Relaxed crystal structures

CsSe3Cl (P2), relaxed in r2SCAN:
{"group": "P2", "cell": {"a": 4.893, "b": 4.752, "c": 7.804, "beta": 87.34}, "sites": [["Cs", "1c", 0.5, 0.5, 0], ["Cl", "1a", 0, -0.0018, 0], ["Se", "1b", 0, 0.3425, 0.5], ["Se", "2e", 0.3273, 0.0393, 0.612]]}
